Relaxed structures: P63mc CdS(11-20) on I-42d CuBSe2(110)

3 cells of CdS(11-20) on 4 of CuBSe2(110), with [1-100] along [1-10]; the film is strained by +3.8% and −4.9% in the plane and +0.5% along its normal. The learned potential PET-MAD placed the film on the substrate, for up to three pairs of terminations. DFT then relaxed up to 6 Å on each side of the interface, with the rest of the substrate held and the rest of the film rigid, and the same atoms of each slab alone.

The interface (40 B, 54 Cd, 40 Cu, 54 S and 80 Se atoms), relaxed in r2SCAN+rVV10:
268
Lattice="4.5623 5.8993 0 -15.2563 11.7986 0 0 0 50.4" pbc="T T F"
Se -0.866 0.95 6.981
Se -8.494 6.85 6.981
Se -2.399 6.85 6.981
Se -10.027 12.749 6.981
Se 1.321 3.395 7.635
Se -6.307 9.294 7.635
Se -0.212 9.294 7.635
Se -7.84 15.194 7.635
Cu -4.202 5.713 7.912
Cu 1.894 5.713 7.912
Cu -11.83 11.612 7.912
Cu -5.735 11.612 7.912
B -0.532 2.562 7.98
B -8.161 8.461 7.98
B -2.066 8.461 7.98
B -9.694 14.36 7.98
Cu -0.129 0.221 9.145
Cu -7.757 6.12 9.145
Cu -1.662 6.121 9.145
Cu -9.29 12.02 9.145
Se -1.758 3.617 9.177
Se -9.387 9.516 9.177
Se -3.291 9.516 9.177
Se -10.919 15.415 9.177
B -3.735 2.938 9.356
B -11.364 8.837 9.356
B -5.268 8.837 9.356
B -12.896 14.736 9.356
Se -5.447 6.767 9.563
Se 0.648 6.767 9.563
Se -13.075 12.666 9.563
Se -6.98 12.666 9.563
Se -4.629 3.819 11.056
Se 1.467 3.819 11.056
Se -12.257 9.718 11.056
Se -6.161 9.718 11.056
Cu -0.732 2.962 11.237
B -4.588 5.894 11.235
B 1.508 5.894 11.235
Cu -8.36 8.861 11.237
Cu -2.265 8.861 11.237
B -12.216 11.793 11.235
B -6.12 11.793 11.235
Cu -9.893 14.76 11.237
Se -2.596 6.506 11.37
Se 3.499 6.506 11.37
Se -10.224 12.405 11.37
Se -4.129 12.405 11.37
Se -5.639 6.501 12.914
Se 0.456 6.501 12.914
Se -13.267 12.4 12.914
Se -7.172 12.4 12.914
B 0 0 13.086
Cu -3.814 2.95 13.086
Cu 2.281 2.95 13.086
B -7.628 5.899 13.086
B -1.533 5.899 13.086
Cu -11.442 8.849 13.086
Cu -5.347 8.849 13.086
B -9.161 11.799 13.086
Se -1.615 3.823 13.258
Se -9.243 9.722 13.258
Se -3.148 9.722 13.258
Se -10.776 15.622 13.258
Se -0.848 0.874 14.779
Se -8.476 6.773 14.779
Se -2.381 6.773 14.779
Se -10.009 12.672 14.779
B -0.766 2.95 14.951
Cu -4.58 5.899 14.951
Cu 1.515 5.899 14.951
B -8.395 8.849 14.951
B -2.299 8.849 14.951
Cu -12.209 11.799 14.951
Cu -6.114 11.799 14.951
B -9.928 14.748 14.951
Se 1.222 3.551 15.123
Se -6.406 9.45 15.123
Se -0.311 9.45 15.123
Se -7.939 15.35 15.123
Se -1.825 3.551 16.643
Se -9.453 9.45 16.643
Se -3.358 9.45 16.643
Se -10.986 15.35 16.643
Cu 0 0 16.815
B -3.814 2.95 16.815
B 2.281 2.95 16.815
Cu -7.628 5.899 16.815
Cu -1.533 5.899 16.815
B -11.442 8.849 16.815
B -5.347 8.849 16.815
Cu -9.161 11.799 16.815
Se -5.429 6.773 16.987
Se 0.666 6.773 16.987
Se -13.057 12.672 16.987
Se -6.962 12.672 16.987
Se -4.662 3.823 18.507
Se 1.433 3.823 18.507
Se -12.29 9.722 18.507
Se -6.195 9.722 18.507
Cu -0.766 2.95 18.679
B -4.58 5.899 18.679
B 1.515 5.899 18.679
Cu -8.395 8.849 18.679
Cu -2.299 8.849 18.679
B -12.209 11.799 18.679
B -6.114 11.799 18.679
Cu -9.928 14.748 18.679
Se -2.592 6.501 18.851
Se 3.504 6.501 18.851
Se -10.22 12.4 18.851
Se -4.125 12.4 18.851
Se -5.598 6.488 20.412
Se 0.428 6.51 20.406
Se -13.293 12.395 20.376
Se -7.192 12.401 20.371
B -7.594 5.893 20.543
B 4.533 5.878 20.527
Cu -5.265 8.847 20.497
B -9.186 11.769 20.546
Cu -12.966 14.736 20.494
Cu -6.882 14.748 20.54
B -1.565 5.883 20.556
Se -1.651 3.803 20.709
Cu 0.68 8.876 20.669
Se -9.249 9.698 20.682
Se -3.075 9.724 20.704
Se -10.789 15.601 20.677
Se -0.908 0.831 22.207
Se -8.401 6.742 22.248
Se -10.013 12.647 22.239
Se -2.354 6.807 22.271
B -8.357 8.815 22.342
Cu -6.023 11.805 22.345
B -9.901 14.72 22.343
B -0.742 2.911 22.372
B -2.198 8.921 22.435
Se 1.23 3.525 22.519
Cu 1.386 5.939 22.532
Se -6.395 9.466 22.508
Se -7.971 15.541 22.501
Cu -12.367 12.123 22.63
Se -4.808 3.734 22.775
Cu -4.693 6.235 22.808
B -12.81 14.191 23.629
B -6.686 14.514 23.589
B -5.188 8.35 23.662
Cu -1.009 5.771 23.928
Cu -10.44 17.446 23.94
Se -3.401 9.329 24.018
Se -11.013 15.099 24.031
Se -9.416 9.307 24.056
Se -1.604 3.451 24.163
Cu -9.129 11.658 24.314
Se -7.022 12.768 24.267
B -3.659 2.968 24.463
Cu -3.331 11.743 24.551
Se 0.926 6.833 24.684
Se -5.75 6.907 24.845
Se -13.146 12.676 24.796
S -3.863 3.839 26.131
S 1.585 3.895 26.589
Cd -0.492 5.332 26.552
S -4.395 11.482 26.602
S -8.887 11.671 26.671
S -9.423 15.802 26.741
S -3.002 7.504 26.819
Cd -4.992 9.022 26.927
Cd -6.585 12.76 26.934
Cd 3.654 5.141 26.993
Cd -10.426 13.577 27.031
Cd -1.532 9.368 27.104
Cd -2.812 2.689 28.349
S -0.839 1.108 28.643
Cd 1.25 2.598 28.677
Cd -7.84 6.453 28.711
S -10.859 8.644 28.707
S -6.812 8.783 28.65
Cd -8.909 10.257 28.715
S -1.518 4.846 28.793
Cd -12.738 10.379 28.808
S -12.004 12.799 28.824
Cd -3.559 6.332 28.927
S -5.732 5.055 28.992
S 0.639 7.881 30.643
Cd 3.627 5.552 30.742
S 1.666 3.934 30.832
Cd -5.557 9.395 30.78
S -4.564 11.732 30.818
S -8.633 11.752 30.776
Cd -10.597 13.395 30.829
S -9.641 15.744 30.821
Cd -0.285 5.524 30.901
S -3.494 7.915 30.882
Cd -1.421 9.321 30.892
Cd -6.588 13.257 30.869
S -0.69 0.987 32.889
Cd -2.715 2.533 32.889
Cd 1.333 2.517 32.889
S -5.775 4.92 32.889
S -1.742 4.885 32.889
Cd -3.752 6.45 32.889
Cd -7.801 6.466 32.889
S -6.828 8.818 32.889
S -10.86 8.853 32.889
Cd -12.886 10.399 32.889
Cd -8.838 10.383 32.889
S -11.913 12.751 32.889
S 1.592 3.937 34.974
Cd -0.434 5.483 34.974
Cd 3.614 5.467 34.974
S 0.539 7.834 34.974
S -3.494 7.87 34.974
Cd -5.519 9.416 34.974
Cd -1.471 9.4 34.974
S -8.579 11.803 34.974
S -4.547 11.767 34.974
Cd -10.605 13.349 34.974
Cd -6.556 13.332 34.974
S -9.632 15.7 34.974
S -0.69 0.987 37.06
Cd -2.715 2.533 37.059
Cd 1.333 2.517 37.06
S -5.775 4.92 37.06
S -1.742 4.885 37.06
Cd -3.752 6.45 37.06
Cd -7.801 6.466 37.059
S -6.828 8.818 37.06
S -10.86 8.853 37.06
Cd -12.886 10.399 37.059
Cd -8.838 10.383 37.06
S -11.913 12.751 37.06
Cd 3.632 5.43 39.093
Cd -0.388 5.484 39.089
Cd -5.474 9.417 39.089
Cd -1.454 9.363 39.093
Cd -6.539 13.296 39.093
Cd -10.559 13.35 39.089
S 1.606 3.908 39.165
S -3.479 7.841 39.165
S 0.574 7.83 39.169
S -8.565 11.774 39.165
S -4.511 11.763 39.169
S -9.597 15.696 39.169
S -0.683 0.959 41.177
S -5.768 4.892 41.177
S -1.706 4.893 41.178
S -10.854 8.825 41.177
S -6.791 8.826 41.178
S -11.876 12.759 41.178
Cd -2.684 2.538 41.302
Cd 1.35 2.5 41.305
Cd -3.736 6.433 41.305
Cd -7.77 6.471 41.302
Cd -12.855 10.404 41.302
Cd -8.821 10.366 41.305
Cd 3.6 4.979 42.801
Cd 0.047 5.635 42.799
Cd -1.486 8.912 42.801
Cd -5.039 9.568 42.799
Cd -6.571 12.845 42.801
Cd -10.124 13.5 42.799
S 1.553 3.797 43.435
S -3.532 7.729 43.435
S 0.672 7.914 43.431
S -8.617 11.662 43.435
S -4.413 11.847 43.431
S -9.498 15.779 43.431

The strained slab of P63mc CdS(11-20) alone (54 Cd and 54 S atoms), relaxed in r2SCAN+rVV10:
108
Lattice="4.5623 5.8993 0 -15.2563 11.7986 0 0 0 30.24" pbc="T T F"
S 1.543 3.807 6.66
S -3.542 7.739 6.66
S 0.663 7.924 6.664
S -8.628 11.672 6.66
S -4.422 11.857 6.664
S -9.508 15.79 6.664
Cd 3.59 4.989 7.294
Cd 0.037 5.645 7.296
Cd -1.496 8.921 7.294
Cd -5.048 9.578 7.296
Cd -6.581 12.854 7.294
Cd -10.133 13.511 7.296
Cd -2.693 2.548 8.792
Cd 1.34 2.51 8.789
Cd -3.745 6.442 8.789
Cd -7.779 6.48 8.792
Cd -12.864 10.413 8.792
Cd -8.831 10.375 8.789
S -0.692 0.969 8.918
S -5.777 4.902 8.918
S -1.715 4.903 8.917
S -10.863 8.834 8.918
S -6.8 8.836 8.917
S -11.886 12.768 8.917
S 1.598 3.917 10.93
S -3.488 7.85 10.93
S 0.566 7.839 10.927
S -8.573 11.783 10.93
S -4.52 11.772 10.927
S -9.605 15.705 10.927
Cd 3.623 5.44 11.001
Cd -0.397 5.493 11.005
Cd -5.482 9.426 11.005
Cd -1.462 9.373 11.001
Cd -6.548 13.305 11.001
Cd -10.568 13.359 11.005
S -0.697 0.996 13.034
Cd -2.722 2.542 13.034
Cd 1.326 2.526 13.034
S -5.782 4.929 13.034
S -1.75 4.893 13.034
Cd -7.808 6.475 13.034
Cd -3.759 6.458 13.034
S -6.835 8.826 13.034
S -10.867 8.862 13.034
Cd -12.893 10.408 13.034
Cd -8.845 10.391 13.034
S -11.92 12.759 13.034
S 1.585 3.946 15.119
Cd -0.441 5.492 15.119
Cd 3.607 5.475 15.12
S 0.532 7.843 15.12
S -3.501 7.878 15.119
Cd -5.527 9.424 15.119
Cd -1.478 9.408 15.12
S -8.586 11.811 15.119
S -4.554 11.776 15.12
Cd -6.564 13.341 15.12
Cd -10.612 13.357 15.119
S -9.639 15.709 15.12
S -0.697 0.996 17.205
Cd -2.722 2.542 17.204
Cd 1.326 2.526 17.205
S -5.782 4.929 17.205
S -1.75 4.893 17.205
Cd -7.808 6.475 17.204
Cd -3.759 6.458 17.205
S -6.835 8.826 17.205
S -10.867 8.862 17.205
Cd -12.893 10.408 17.204
Cd -8.845 10.391 17.205
S -11.92 12.759 17.205
Cd 3.624 5.439 19.238
Cd -0.396 5.493 19.234
Cd -5.481 9.426 19.234
Cd -1.461 9.372 19.238
Cd -6.546 13.305 19.238
Cd -10.566 13.359 19.234
S 1.599 3.917 19.311
S -3.487 7.849 19.311
S 0.567 7.839 19.314
S -8.572 11.782 19.311
S -4.518 11.772 19.314
S -9.604 15.704 19.314
S -0.69 0.968 21.322
S -5.776 4.901 21.322
S -1.713 4.902 21.323
S -10.861 8.834 21.322
S -6.798 8.835 21.323
S -11.884 12.767 21.323
Cd -2.691 2.547 21.447
Cd 1.343 2.509 21.45
Cd -3.743 6.442 21.45
Cd -7.777 6.479 21.447
Cd -12.862 10.412 21.447
Cd -8.828 10.374 21.45
Cd 3.592 4.988 22.946
Cd 0.04 5.643 22.944
Cd -1.493 8.921 22.946
Cd -5.046 9.576 22.944
Cd -6.579 12.854 22.946
Cd -10.131 13.509 22.944
S 1.546 3.805 23.58
S -3.539 7.738 23.58
S 0.665 7.922 23.576
S -8.625 11.671 23.58
S -4.42 11.855 23.576
S -9.506 15.788 23.576
